Relaxed surfaces of SrHfO3 (Pnma)

Miller indices refer to the conventional cell with roughly a = 5.8 Å, b = 8.2 Å, c = 5.8 Å. A slab's termination, or an adsorbate's site, needn't be the most stable one. Unless it was free, the lattice is the bulk crystal's, which may come from another functional.

A (001) slab with F added as an adsorbate (1 F, 8 Hf, 24 O and 8 Sr atoms, net moment 1 μB), relaxed in r2SCAN with the first 28 atoms held:
41
Lattice="5.7977 0 0 0 8.1646 0 0 0 26.5624" pbc="T T F"
O 3.949 4.129 6.79
O 3.949 8.118 6.79
O 0.23 2.041 7.356
Sr 2.792 2.041 7.44
Sr 2.785 6.123 7.643
Hf 5.597 0.044 7.781
Hf 5.597 4.038 7.781
O 0.189 6.123 7.765
O 1.724 0.163 8.876
O 1.724 3.919 8.876
O 4.704 0.222 9.504
O 4.704 3.861 9.504
O 3.083 6.123 10.215
Hf 2.869 4.092 10.551
Sr 5.666 6.123 10.637
Hf 2.869 8.155 10.551
Sr 0.184 2.041 10.652
O 2.841 2.041 10.909
O 1.261 4.345 11.803
O 1.261 7.902 11.803
O 4.16 4.345 12.259
O 4.16 7.902 12.259
O 5.74 2.041 13.153
Sr 3.083 2.041 13.411
Sr 2.767 6.123 13.426
Hf 5.768 4.092 13.512
Hf 5.768 8.155 13.512
O 0.184 6.123 13.848
O 1.809 0.208 14.492
O 1.808 3.898 14.58
O 4.606 0.235 15.224
O 4.638 3.819 15.159
O 3.028 6.149 16.112
Hf 2.663 8.161 16.201
Hf 2.849 4.081 16.31
O 3.025 1.989 16.649
Sr 5.683 5.983 16.559
Sr 5.647 2.122 16.864
O 1.039 8.103 17.27
O 1.232 4.025 17.409
F 4.307 4.278 17.791

A (001) slab with F added as an adsorbate (1 F, 8 Hf, 24 O and 8 Sr atoms, net moment 1 μB), relaxed in HSE06+D4 with the first 28 atoms held:
41
Lattice="5.7977 0 0 0 8.1646 0 0 0 26.5624" pbc="T T F"
O 3.949 4.129 6.79
O 3.949 8.118 6.79
O 0.23 2.041 7.356
Sr 2.792 2.041 7.44
Sr 2.785 6.123 7.643
Hf 5.597 0.044 7.781
Hf 5.597 4.038 7.781
O 0.189 6.123 7.765
O 1.724 0.163 8.876
O 1.724 3.919 8.876
O 4.704 0.222 9.504
O 4.704 3.861 9.504
O 3.083 6.123 10.215
Hf 2.869 4.092 10.551
Sr 5.666 6.123 10.637
Hf 2.869 8.155 10.551
Sr 0.184 2.041 10.652
O 2.841 2.041 10.909
O 1.261 4.345 11.803
O 1.261 7.902 11.803
O 4.16 4.345 12.259
O 4.16 7.902 12.259
O 5.74 2.041 13.153
Sr 3.083 2.041 13.411
Sr 2.767 6.123 13.426
Hf 5.768 4.092 13.512
Hf 5.768 8.155 13.512
O 0.184 6.123 13.848
O 1.811 0.211 14.488
O 1.825 3.895 14.567
O 4.592 0.296 15.227
O 4.649 3.783 15.164
O 3.057 6.148 16.065
Hf 2.681 8.128 16.176
Hf 2.862 4.111 16.288
Sr 5.721 5.956 16.583
O 3.06 1.979 16.672
Sr 5.693 2.129 16.846
O 1.077 8.11 17.26
O 1.259 4.009 17.363
F 4.301 4.304 17.791

A (001) slab with F added as an adsorbate (1 F, 8 Hf, 24 O and 8 Sr atoms, net moment 1 μB), relaxed in HSE06+D4 with the first 28 atoms held:
41
Lattice="5.7977 0 0 0 8.1646 0 0 0 26.5624" pbc="T T F"
O 3.949 4.129 6.79
O 3.949 8.118 6.79
O 0.23 2.041 7.356
Sr 2.792 2.041 7.44
Sr 2.785 6.123 7.643
Hf 5.597 0.044 7.781
Hf 5.597 4.038 7.781
O 0.189 6.123 7.765
O 1.724 0.163 8.876
O 1.724 3.919 8.876
O 4.704 0.222 9.504
O 4.704 3.861 9.504
O 3.083 6.123 10.215
Hf 2.869 4.092 10.551
Sr 5.666 6.123 10.637
Hf 2.869 8.155 10.551
Sr 0.184 2.041 10.652
O 2.841 2.041 10.909
O 1.261 4.345 11.803
O 1.261 7.902 11.803
O 4.16 4.345 12.259
O 4.16 7.902 12.259
O 5.74 2.041 13.153
Sr 3.083 2.041 13.411
Sr 2.767 6.123 13.426
Hf 5.768 4.092 13.512
Hf 5.768 8.155 13.512
O 0.184 6.123 13.848
O 1.803 0.236 14.5
O 1.746 3.888 14.67
O 4.582 3.826 15.106
O 4.613 0.134 15.213
Hf 2.64 0.036 16.228
O 2.949 6.135 16.152
Hf 2.918 4.051 16.299
Sr 5.633 6.146 16.413
O 3.053 2.005 16.666
Sr 5.623 2.039 16.762
O 0.993 8.092 17.228
O 1.372 3.761 17.654
F 4.467 4.342 17.685

A (001) slab (8 Hf, 24 O and 8 Sr atoms), relaxed in HSE06+D4 with the first 28 atoms held:
40
Lattice="5.7977 0 0 0 8.1646 0 0 0 26.5624" pbc="T T F"
O 3.949 4.129 6.79
O 3.949 8.118 6.79
O 0.23 2.041 7.356
Sr 2.792 2.041 7.44
Sr 2.785 6.123 7.643
Hf 5.597 0.044 7.781
Hf 5.597 4.038 7.781
O 0.189 6.123 7.765
O 1.724 0.163 8.876
O 1.724 3.919 8.876
O 4.704 0.222 9.504
O 4.704 3.861 9.504
O 3.083 6.123 10.215
Hf 2.869 4.092 10.551
Sr 5.666 6.123 10.637
Hf 2.869 8.155 10.551
Sr 0.184 2.041 10.652
O 2.841 2.041 10.909
O 1.261 4.345 11.803
O 1.261 7.902 11.803
O 4.16 4.345 12.259
O 4.16 7.902 12.259
O 5.74 2.041 13.153
Sr 3.083 2.041 13.411
Sr 2.767 6.123 13.426
Hf 5.768 4.092 13.512
Hf 5.768 8.155 13.512
O 0.184 6.123 13.848
O 1.813 0.222 14.537
O 1.813 3.86 14.537
O 4.625 0.164 15.186
O 4.625 3.918 15.186
Hf 2.698 0.044 16.26
Hf 2.698 4.038 16.26
O 3.089 6.123 16.269
Sr 5.68 6.123 16.406
Sr 5.683 2.041 16.614
O 3.129 2.041 16.68
O 1.049 4.128 17.244
O 1.049 8.118 17.244
